Relaxed structures from a DFT study of an interstitial N2 molecule in amorphous In-Ga-Zn oxide (In:Ga:Zn = 2:1:1)

They can include metastable forms and reference structures, such as a clean host or a free molecule. Learned potentials proposed many of the starting structures, and made any amorphous part.

A periodic cell (Ga18In36N2O99Zn18), relaxed in r2SCAN:
173
Lattice="13.0742 0 0 0 13.0742 0 0 0 13.0742" pbc="T T T"
Zn 1.526 4.994 0.041
O 0.948 3.067 0.12
O 8.474 6.043 0.186
In 3.408 9.346 0.2
O 9.338 9.822 0.52
O 3.034 0.45 0.611
In 6.188 1.856 0.597
Zn 7.682 4.362 0.581
O 11.053 1.724 0.684
O 8.202 2.437 0.745
O 0.181 6.385 0.663
Zn 2.732 2.461 0.844
O 5.83 7.395 0.783
Ga 10.681 8.656 0.819
O 2.945 7.444 0.896
O 12.859 12.324 0.977
Zn 1.704 12.184 1.055
In 4.406 5.925 1.288
O 2.868 4.485 1.367
O 12.281 9.315 1.499
O 6.892 11.012 1.554
O 10.21 12.424 1.63
In 12.566 2.841 1.671
O 6.086 4.447 1.701
O 11.247 4.487 1.839
Ga 11.831 6.191 1.857
O 4.102 10.25 1.942
Zn 8.537 6.871 1.953
Zn 1.39 7.376 1.978
In 5.909 9.132 2.035
Zn 8.781 11.084 1.98
In 9.397 1.244 2.081
O 10.437 7.366 2.131
O 5.475 1.316 2.393
In 3.712 0.283 2.82
O 2.438 1.974 2.796
O 7.618 8.32 2.836
O 2.212 11.943 2.922
In 11.917 12.392 2.854
O 1.612 8.846 3.182
O 12.648 1.294 3.296
O 0.621 3.816 3.26
Zn 10.02 4.324 3.339
O 8.4 5.375 3.304
O 12.92 6.7 3.334
O 8.117 0.19 3.389
In 2.763 4.052 3.428
Ga 6.222 4.752 3.515
O 4.315 5.455 3.509
Ga 3.239 9.642 3.485
O 9.917 2.454 3.648
In 12.639 8.969 3.634
O 4.707 8.513 3.788
O 9.358 10.539 3.753
O 12.909 11.08 4.053
In 6.56 1.288 4.212
Ga 8.209 9.233 4.282
Ga 1.175 1.909 4.359
Ga 13.003 5.093 4.413
O 4.766 0.166 4.708
O 6.433 3.305 4.657
Ga 1.556 11.73 4.731
O 11.25 4.815 4.863
O 6.415 6.075 4.861
In 11.244 1.724 5.043
Ga 8.226 6.207 4.971
O 3.13 10.676 5.042
O 10.855 12.737 4.983
In 8.794 12.085 5.093
O 2.795 2.866 5.185
In 4.517 6.951 5.153
O 1.84 0.408 5.255
O 8.857 7.87 5.323
O 1.492 5.338 5.352
O 7.075 10.307 5.379
O 11.734 9.062 5.508
Zn 5.706 11.823 5.588
O 13.019 2.589 5.703
O 7.212 0.141 5.997
Zn 3.614 1.196 5.984
O 2.793 7.901 5.984
In 11.771 11.126 6.104
O 8.415 4.997 6.346
Zn 2.88 4.285 6.457
O 0.719 11.287 6.455
Zn 1.436 6.811 6.566
In 6.346 4.059 6.661
In 10.371 4.403 6.692
O 4.472 5.335 6.653
O 9.65 10.711 6.688
O 10.157 2.249 6.767
In 10.192 8.53 6.847
In 3.556 9.644 6.811
O 5.054 2.321 7.099
O 5.199 8.163 7.11
In 6.754 9.526 7.349
O 5.229 11.09 7.31
O 10.434 6.454 7.424
Zn 6.577 1.048 7.618
N 0.847 8.843 7.697
In 0.225 2.836 7.751
O 3.27 0.336 7.884
In 1.422 12.377 8.02
O 7.686 2.679 8.106
O 2.198 3.56 8.143
O 0.438 6.241 8.054
O 8.367 8.26 8.077
O 11.728 4.144 8.202
Zn 8.513 6.206 8.242
Ga 9.325 1.789 8.345
O 0.188 0.93 8.353
O 6.697 5.367 8.369
In 4.991 6.503 8.436
O 2.93 10.721 8.47
Zn 9.468 11.546 8.455
O 11.381 11.804 8.525
Ga 11.827 6.742 8.595
O 11.487 8.587 8.605
N 1.328 8.831 8.684
O 8.553 0.124 8.776
Ga 4.356 12.044 8.769
In 3.814 2.208 8.879
O 5.632 0.331 9.231
O 3.14 6.3 9.289
In 1.448 5.095 9.494
O 6.655 9.832 9.456
O 10.569 2.082 9.734
O 9.088 5.03 9.734
In 11.937 0.288 9.8
Ga 8.265 8.977 9.838
O 0.584 11.547 9.784
O 5.075 3.556 9.88
In 7.292 3.857 9.867
In 11.928 10.176 9.924
O 9.602 10.241 10.016
O 0.205 3.518 10.139
Ga 11.411 3.943 10.052
O 11.758 6.026 10.303
In 7.269 0.18 10.54
O 5.348 7.307 10.48
O 2.724 1.728 10.633
In 2.091 10.449 10.646
O 3.837 11.781 10.61
Zn 5.248 9.327 10.681
Ga 3.415 6.877 11.043
O 8.3 7.611 11.01
O 7.776 2.118 11.054
O 3.263 8.749 11.178
O 0.243 9.127 11.208
Zn 0.968 2.21 11.386
O 1.582 6.056 11.408
In 9.78 6.069 11.508
O 12.72 0.841 11.582
Ga 4.887 4.019 11.629
O 7.601 11.505 11.595
O 10.617 4.048 11.744
O 9.996 0.136 11.842
In 3.851 0.44 11.786
O 6.676 4.634 11.836
In 12.901 7.196 11.763
O 11.643 11.182 11.873
In 9.687 2.212 11.979
In 9.569 11.109 11.993
In 6.692 6.797 12.067
O 4.088 5.555 12.193
O 10.963 7.593 12.405
O 5.856 0.115 12.482
O 5.324 9.944 12.511
O 4.503 2.59 12.715
O 1.876 10.709 12.819
Ga 11.64 0.037 12.87
Ga 6.336 11.401 12.94
Zn 12.997 10.329 13.03

A periodic cell (Ga18In36N2O99Zn18), relaxed in HSE06:
173
Lattice="13.0742 0 0 0 13.0742 0 0 0 13.0742" pbc="T T T"
Zn 1.532 4.996 0.041
O 0.953 3.072 0.138
O 8.457 6.024 0.193
In 3.441 9.321 0.171
O 9.379 9.839 0.5
O 3.029 0.438 0.61
In 6.172 1.774 0.607
Zn 7.643 4.34 0.58
O 11.055 1.724 0.681
O 8.165 2.402 0.74
O 0.186 6.391 0.658
Zn 2.746 2.459 0.836
O 5.809 7.417 0.76
Ga 10.69 8.645 0.802
O 2.956 7.44 0.877
O 12.876 12.321 0.985
Zn 1.729 12.146 1.052
In 4.408 5.93 1.28
O 2.871 4.506 1.377
O 12.296 9.28 1.489
O 6.895 10.976 1.526
O 10.203 12.439 1.645
In 12.573 2.842 1.671
O 6.086 4.512 1.735
O 11.283 4.487 1.859
Ga 11.841 6.197 1.85
Zn 1.395 7.394 1.948
O 4.116 10.192 1.92
Zn 8.547 6.853 1.97
Zn 8.788 11.062 1.965
In 9.393 1.249 2.076
O 10.442 7.361 2.112
In 5.912 9.112 2.062
O 5.45 1.311 2.411
O 2.449 1.99 2.776
In 11.921 12.426 2.837
In 3.68 0.299 2.868
O 7.622 8.321 2.85
O 2.265 11.882 2.912
O 1.615 8.827 3.189
O 12.652 1.31 3.276
O 0.638 3.802 3.294
O 8.437 5.384 3.337
O 12.915 6.696 3.335
O 8.103 0.228 3.39
In 2.776 4.044 3.413
Zn 10.045 4.327 3.354
Ga 6.191 4.764 3.544
O 4.296 5.464 3.527
Ga 3.23 9.658 3.474
O 9.936 2.451 3.626
In 12.653 8.968 3.611
O 4.704 8.537 3.825
O 9.316 10.555 3.762
O 12.907 11.089 4.014
In 6.546 1.298 4.214
Ga 1.173 1.933 4.343
Ga 8.202 9.231 4.304
Ga 13.011 5.107 4.411
O 4.784 0.159 4.72
O 6.427 3.312 4.676
Ga 1.551 11.739 4.72
O 11.278 4.769 4.885
O 6.418 6.095 4.855
O 10.841 12.761 4.941
In 11.233 1.741 5.04
Ga 8.228 6.21 4.988
O 1.915 0.42 5.135
O 3.071 10.642 5.06
In 8.793 12.11 5.072
O 2.797 2.88 5.167
In 4.518 6.955 5.159
O 8.862 7.874 5.338
O 1.445 5.327 5.419
O 7.087 10.291 5.423
O 11.705 9.076 5.454
Zn 5.737 11.827 5.614
O 13.024 2.494 5.729
O 7.225 0.148 5.989
Zn 3.612 1.199 5.986
O 2.822 7.875 6.032
In 11.751 11.13 6.006
O 8.426 5.015 6.372
O 0.644 11.445 6.429
Zn 2.882 4.277 6.458
O 4.483 5.327 6.648
Zn 1.446 6.8 6.607
In 6.341 4.047 6.681
In 10.388 4.426 6.71
O 9.701 10.744 6.681
O 10.157 2.277 6.765
In 10.2 8.544 6.845
In 3.573 9.632 6.809
O 5.038 2.319 7.115
O 5.207 8.155 7.142
O 5.219 11.075 7.314
O 10.459 6.47 7.426
In 6.747 9.512 7.372
N 0.775 8.976 7.505
Zn 6.571 1.048 7.618
In 0.224 2.812 7.753
O 3.234 0.338 7.894
O 7.675 2.682 8.104
O 2.18 3.554 8.145
O 0.455 6.331 8.138
O 8.377 8.264 8.078
In 1.387 12.372 8.07
O 11.763 4.147 8.198
Zn 8.503 6.204 8.237
Ga 9.316 1.802 8.332
O 6.679 5.349 8.371
In 4.987 6.486 8.432
O 2.916 10.705 8.445
O 0.212 0.95 8.454
N 1.181 8.93 8.515
Zn 9.491 11.556 8.464
Ga 11.821 6.783 8.621
O 11.46 8.616 8.614
O 11.376 11.844 8.631
O 8.553 0.137 8.764
Ga 4.322 12.042 8.755
In 3.8 2.207 8.888
O 5.63 0.297 9.213
O 3.163 6.236 9.302
In 1.435 5.094 9.494
O 6.676 9.822 9.461
O 10.56 2.113 9.715
O 9.062 5.042 9.74
In 11.884 0.343 9.842
Ga 8.283 8.965 9.842
O 0.605 11.493 9.794
O 5.094 3.505 9.902
In 7.289 3.851 9.871
In 11.935 10.193 9.94
O 9.594 10.242 10.032
Ga 11.419 3.962 10.052
O 0.203 3.544 10.169
O 11.728 6.027 10.307
In 7.255 0.186 10.511
O 5.352 7.276 10.484
In 2.095 10.409 10.643
O 3.785 11.794 10.582
O 2.757 1.755 10.663
Zn 5.257 9.283 10.655
O 7.797 2.103 11.034
Ga 3.416 6.845 11.041
O 8.293 7.607 11.023
O 3.261 8.718 11.15
O 0.232 9.097 11.201
Zn 0.978 2.22 11.387
O 1.575 6.051 11.401
In 9.76 6.057 11.518
O 12.766 0.825 11.589
Ga 4.894 3.995 11.639
O 7.639 11.573 11.621
O 10.59 4.04 11.731
O 10.072 0.151 11.799
In 3.821 0.408 11.79
O 6.672 4.63 11.834
In 12.894 7.179 11.756
O 11.656 11.167 11.892
In 9.685 2.204 11.975
In 9.594 11.131 11.983
In 6.694 6.785 12.072
O 4.083 5.528 12.193
O 10.964 7.553 12.414
O 5.821 0.088 12.469
O 5.31 9.965 12.453
O 4.527 2.592 12.754
O 1.894 10.667 12.814
Ga 11.681 0.047 12.871
Ga 6.341 11.383 12.92
Zn 13.013 10.306 13.023
